Relaxed crystal structures

Cs24Cr7O25(SeO3) (P1), relaxed in HSE06:
{"group": "P1", "cell": {"a": 12.223, "b": 12.268, "c": 12.595, "alpha": 107.97, "beta": 71.27, "gamma": 68.49}, "sites": [["Cs", "1a", 0.7864, 0.4338, 0.6549], ["Cs", "1a", 0.1928, 0.0628, 0.864], ["Cs", "1a", 0.3012, 0.5179, 0.8095], ["Cs", "1a", 0.6992, 0.9815, 0.7028], ["Cs", "1a", 0.4715, 0.3593, 0.4237], ["Cs", "1a", 0.5146, 0.1375, 0.1153], ["Cs", "1a", 0.9661, 0.9177, 0.3755], ["Cs", "1a", 0.0026, 0.6004, 0.1649], ["Cs", "1a", 0.8487, 0.2074, 0.3009], ["Cs", "1a", 0.1148, 0.2931, 0.2416], ["Cs", "1a", 0.3487, 0.179, 0.6115], ["Cs", "1a", 0.6499, 0.3157, 0.8892], ["Cs", "1a", 0.7875, 0.9257, 0.1582], ["Cs", "1a", 0.1935, 0.5793, 0.3805], ["Cs", "1a", 0.2815, 0.0327, 0.325], ["Cs", "1a", 0.698, 0.4686, 0.2044], ["Cs", "1a", 0.4632, 0.8534, 0.927], ["Cs", "1a", 0.5208, 0.6448, 0.5986], ["Cs", "1a", 0.9513, 0.4167, 0.89], ["Cs", "1a", 0.0302, 0.0879, 0.6375], ["Cs", "1a", 0.8445, 0.7214, 0.816], ["Cs", "1a", 0.1337, 0.7822, 0.7155], ["Cs", "1a", 0.3396, 0.6871, 0.1215], ["Cs", "1a", 0.6377, 0.8222, 0.4141], ["Se", "1a", 0.3398, 0.2849, 0.9564], ["Cr", "1a", 0.647, 0.2222, 0.5802], ["Cr", "1a", 0.8544, 0.1018, 0.9887], ["Cr", "1a", 0.1242, 0.4039, 0.5427], ["Cr", "1a", 0.3621, 0.7791, 0.4145], ["Cr", "1a", 0.6197, 0.7231, 0.1159], ["Cr", "1a", 0.8536, 0.6216, 0.5035], ["Cr", "1a", 0.1276, 0.8855, 0.0267], ["O", "1a", -0.0078, -0.0034, 0.0082], ["O", "1a", 0.5173, 0.2328, 0.7011], ["O", "1a", 0.2696, 0.7915, 0.8724], ["O", "1a", 0.7108, 0.7202, 0.6568], ["O", "1a", 0.79, 0.1755, 0.6054], ["O", "1a", 0.2043, 0.3274, 0.9328], ["O", "1a", 0.3728, 0.1382, 0.9569], ["O", "1a", 0.5943, 0.381, 0.5868], ["O", "1a", 0.9007, 0.7228, 0.4528], ["O", "1a", 0.0854, 0.7813, 0.0754], ["O", "1a", 0.2745, 0.3956, 0.1126], ["O", "1a", 0.6893, 0.1022, 0.4284], ["O", "1a", 0.8227, -0.0012, 0.8879], ["O", "1a", 0.1554, 0.5095, 0.6418], ["O", "1a", -0.0113, 0.5082, 0.5202], ["O", "1a", 0.4906, 0.7526, 0.2656], ["O", "1a", 0.2662, 0.2961, 0.3897], ["O", "1a", 0.7131, 0.2051, 0.1422], ["O", "1a", 0.7682, 0.6734, 0.1265], ["O", "1a", 0.2146, 0.829, 0.4021], ["O", "1a", 0.4129, 0.6293, 0.419], ["O", "1a", 0.5678, 0.8721, 0.1089], ["O", "1a", 0.9026, 0.1973, 0.9275], ["O", "1a", 0.0739, 0.3122, 0.6074], ["O", "1a", 0.3409, 0.9059, 0.5455], ["O", "1a", 0.6409, 0.5947, 0.9861], ["O", "1a", 0.824, 0.5265, 0.3937], ["O", "1a", 0.158, 0.9811, 0.1354]]}

Cs24Cr7O25(TeO3) (P1), relaxed in HSE06:
{"group": "P1", "cell": {"a": 12.24, "b": 12.109, "c": 12.624, "alpha": 107.88, "beta": 68.9, "gamma": 70.61}, "sites": [["Cs", "1a", 0.7864, 0.4338, 0.6549], ["Cs", "1a", 0.2262, 0.0743, 0.8481], ["Cs", "1a", 0.2888, 0.5413, 0.8057], ["Cs", "1a", 0.7302, 0.9771, 0.7005], ["Cs", "1a", 0.4821, 0.3686, 0.4181], ["Cs", "1a", 0.5382, 0.1438, 0.1023], ["Cs", "1a", 0.9848, 0.9229, 0.3665], ["Cs", "1a", 0.0204, 0.6009, 0.1552], ["Cs", "1a", 0.8618, 0.2186, 0.3033], ["Cs", "1a", 0.1474, 0.2949, 0.2169], ["Cs", "1a", 0.348, 0.1892, 0.5932], ["Cs", "1a", 0.6822, 0.3304, 0.9151], ["Cs", "1a", 0.8058, 0.9315, 0.1465], ["Cs", "1a", 0.2087, 0.5835, 0.3711], ["Cs", "1a", 0.2949, 0.0341, 0.3107], ["Cs", "1a", 0.7205, 0.4884, 0.2114], ["Cs", "1a", 0.4793, 0.8696, 0.9196], ["Cs", "1a", 0.5333, 0.6477, 0.5956], ["Cs", "1a", 0.9789, 0.4278, 0.8754], ["Cs", "1a", 0.0384, 0.0906, 0.6347], ["Cs", "1a", 0.8574, 0.7216, 0.8068], ["Cs", "1a", 0.1494, 0.7971, 0.7094], ["Cs", "1a", 0.3605, 0.6825, 0.1084], ["Cs", "1a", 0.6472, 0.8584, 0.4271], ["Te", "1a", 0.3875, 0.301, 0.9168], ["Cr", "1a", 0.648, 0.209, 0.5821], ["Cr", "1a", 0.8802, 0.1158, 0.9879], ["Cr", "1a", 0.1315, 0.404, 0.5323], ["Cr", "1a", 0.375, 0.7873, 0.411], ["Cr", "1a", 0.639, 0.7295, 0.1075], ["Cr", "1a", 0.8685, 0.6165, 0.4936], ["Cr", "1a", 0.1452, 0.8994, 0.0224], ["O", "1a", 0.0119, 0.0125, 0.0087], ["O", "1a", 0.5271, 0.178, 0.6825], ["O", "1a", 0.2872, 0.8044, 0.8639], ["O", "1a", 0.7243, 0.7143, 0.6502], ["O", "1a", 0.7823, 0.1758, 0.6137], ["O", "1a", 0.2344, 0.3382, 0.9015], ["O", "1a", 0.4241, 0.1416, 0.9238], ["O", "1a", 0.5793, 0.3724, 0.603], ["O", "1a", 0.9161, 0.7181, 0.4388], ["O", "1a", 0.0981, 0.7949, 0.072], ["O", "1a", 0.2969, 0.4186, 0.0996], ["O", "1a", 0.7078, 0.093, 0.4212], ["O", "1a", 0.8521, 0.0122, 0.8828], ["O", "1a", 0.156, 0.5071, 0.6426], ["O", "1a", 0.002, 0.5104, 0.5114], ["O", "1a", 0.5058, 0.7594, 0.259], ["O", "1a", 0.2809, 0.3011, 0.3801], ["O", "1a", 0.7318, 0.2201, 0.1407], ["O", "1a", 0.7849, 0.6847, 0.1178], ["O", "1a", 0.2298, 0.8317, 0.3984], ["O", "1a", 0.4232, 0.6395, 0.4204], ["O", "1a", 0.5901, 0.8761, 0.096], ["O", "1a", 0.9325, 0.2123, 0.9261], ["O", "1a", 0.0761, 0.3071, 0.5896], ["O", "1a", 0.3468, 0.9187, 0.5442], ["O", "1a", 0.6649, 0.5963, 0.9764], ["O", "1a", 0.8415, 0.5134, 0.3869], ["O", "1a", 0.1765, 0.9943, 0.1306]]}

Cs24Cr7WO28 (P1), relaxed in HSE06:
{"group": "P1", "cell": {"a": 12.425, "b": 12.271, "c": 12.706, "alpha": 108.36, "beta": 68.99, "gamma": 70.53}, "sites": [["Cs", "1a", 0.7864, 0.4338, 0.6549], ["Cs", "1a", 0.1669, 0.0753, 0.8961], ["Cs", "1a", 0.2914, 0.535, 0.8161], ["Cs", "1a", 0.7062, 0.9848, 0.7003], ["Cs", "1a", 0.4613, 0.3803, 0.4275], ["Cs", "1a", 0.5196, 0.1393, 0.1162], ["Cs", "1a", 0.978, 0.9237, 0.3808], ["Cs", "1a", -0.0094, 0.6104, 0.18], ["Cs", "1a", 0.857, 0.2134, 0.2801], ["Cs", "1a", 0.1206, 0.296, 0.2578], ["Cs", "1a", 0.3415, 0.1883, 0.6076], ["Cs", "1a", 0.6591, 0.3239, 0.9028], ["Cs", "1a", 0.7936, 0.9341, 0.1668], ["Cs", "1a", 0.1863, 0.5967, 0.3993], ["Cs", "1a", 0.2795, 0.0378, 0.3307], ["Cs", "1a", 0.6903, 0.4866, 0.2136], ["Cs", "1a", 0.4698, 0.854, 0.9328], ["Cs", "1a", 0.5256, 0.6446, 0.6043], ["Cs", "1a", 0.9454, 0.4348, 0.8934], ["Cs", "1a", 0.0232, 0.095, 0.6533], ["Cs", "1a", 0.836, 0.7378, 0.8244], ["Cs", "1a", 0.1262, 0.7969, 0.7402], ["Cs", "1a", 0.355, 0.673, 0.1284], ["Cs", "1a", 0.6272, 0.841, 0.4306], ["W", "1a", 0.3324, 0.2912, 0.9537], ["Cr", "1a", 0.6583, 0.2175, 0.5678], ["Cr", "1a", 0.834, 0.1279, 0.996], ["Cr", "1a", 0.1165, 0.414, 0.5537], ["Cr", "1a", 0.3552, 0.7976, 0.428], ["Cr", "1a", 0.6196, 0.7385, 0.1254], ["Cr", "1a", 0.8579, 0.6219, 0.5098], ["Cr", "1a", 0.1584, 0.8712, 0.0449], ["O", "1a", -0.0393, 0.0171, 0.0035], ["O", "1a", 0.4614, 0.2845, 0.829], ["O", "1a", 0.2787, 0.7933, 0.8762], ["O", "1a", 0.7121, 0.7204, 0.6636], ["O", "1a", 0.7777, 0.1819, 0.6167], ["O", "1a", 0.1918, 0.3351, 0.9342], ["O", "1a", 0.3864, 0.1337, 0.9453], ["O", "1a", 0.583, 0.377, 0.5836], ["O", "1a", 0.9089, 0.7203, 0.4558], ["O", "1a", 0.0955, 0.7758, 0.0979], ["O", "1a", 0.2887, 0.4131, 0.1061], ["O", "1a", 0.6413, 0.087, 0.4775], ["O", "1a", 0.7944, 0.0411, 0.8891], ["O", "1a", 0.1398, 0.5188, 0.6619], ["O", "1a", -0.0132, 0.5178, 0.5323], ["O", "1a", 0.4866, 0.7643, 0.2735], ["O", "1a", 0.2616, 0.3122, 0.3993], ["O", "1a", 0.691, 0.2304, 0.1561], ["O", "1a", 0.7626, 0.6917, 0.1378], ["O", "1a", 0.2142, 0.8356, 0.4121], ["O", "1a", 0.4035, 0.6549, 0.4417], ["O", "1a", 0.5733, 0.8852, 0.1179], ["O", "1a", 0.8882, 0.2296, 0.9451], ["O", "1a", 0.0663, 0.3154, 0.6078], ["O", "1a", 0.3272, 0.9353, 0.5544], ["O", "1a", 0.6448, 0.6103, 0.9919], ["O", "1a", 0.8393, 0.5158, 0.3979], ["O", "1a", 0.1513, 1.008, 0.1579]]}
